Relaxed point defects in Cu3HfTa3O12 (R-3)

Each is one defect in a periodic cell, named by the atoms that it adds and removes. Nearby atoms may have rearranged, and its site needn't be the most stable one. Unless it was free, the lattice is the bulk crystal's, which may come from another functional.

One O vacancy (Cu12Hf4O47Ta12, net moment 6 μB), relaxed in r2SCAN:
75
Lattice="0 -6.2072 8.7081 -5.3756 3.1036 8.7081 0 0 -26.1244" pbc="T T T"
O -1.001 -2.469 -20.125
O -2.609 -0.326 -19.062
Ta -0.003 -3.092 -18.512
O -0.685 -1.584 -17.46
Cu -2.671 -1.486 -17.399
Hf -0.015 -0.001 -16.302
Cu -2.775 1.499 -15.389
O -1.036 -4.816 -15.287
Cu -0.006 -3.113 -15.255
O -1.837 -0.169 -15.278
Ta -2.674 -1.571 -14.136
O -0.984 -2.434 -13.609
O -3.674 -2.9 -13.121
Cu -5.37 -0.009 -13.041
O -4.352 1.72 -13.016
O -2.636 -0.365 -12.554
O -1.616 -4.129 -11.564
O -0.677 -1.58 -10.966
Cu -2.686 -1.501 -10.894
O -4.684 -1.512 -10.837
O -3.753 0.998 -10.385
Ta -2.524 -4.578 -10.017
O -2.701 -2.745 -9.292
O -1.078 -4.818 -8.762
Cu -2.767 1.507 -8.763
Cu -0.003 -3.091 -8.692
O -1.714 -0.237 -8.677
O -4.373 -0.641 -8.175
Ta -2.687 -1.559 -7.628
O -1.003 -2.462 -7.048
O -3.68 -3.043 -6.734
O -4.369 1.714 -6.444
O -2.67 -0.407 -5.992
Hf -5.35 -3.117 -5.483
Ta -0.027 -3.109 -5.433
Ta -2.732 1.525 -5.374
O -1.622 -4.098 -4.851
O -0.676 -1.587 -4.376
Cu -2.67 -1.575 -4.349
O -4.668 -1.498 -4.35
O -3.708 1.032 -3.769
Ta -2.683 -4.632 -3.294
Ta -5.296 0.03 -3.278
Hf -0.001 -0.009 -3.228
O -2.747 -2.724 -2.699
O -1.039 -4.805 -2.209
O -1.731 -0.198 -2.111
O -4.408 -0.643 -1.658
Ta -2.68 -1.563 -1.064
O -0.997 -2.476 -0.49
O -3.692 -2.905 -0.05
O -4.35 1.733 0.038
O -2.656 -0.371 0.529
Ta -0.207 -3.265 1.193
O -1.728 -4.226 1.616
O -0.68 -1.615 2.081
O -4.705 -1.529 2.249
Cu -2.708 -1.522 2.187
O -3.76 0.998 2.674
O -2.738 -2.752 3.813
Cu -2.694 1.535 4.234
O -1.039 -4.842 4.298
O -1.704 -0.233 4.352
O -4.368 -0.614 4.909
Ta -2.687 -1.539 5.43
O -3.644 -2.889 6.484
Cu -2.655 -4.634 6.586
Cu -5.363 -0.003 6.571
O -4.348 1.719 6.711
Hf -5.366 -3.089 7.598
O -1.629 -4.105 8.193
O -4.649 -1.409 8.734
Ta -2.7 -4.642 9.793
O -2.751 -2.724 10.35
O -4.435 -0.65 11.398
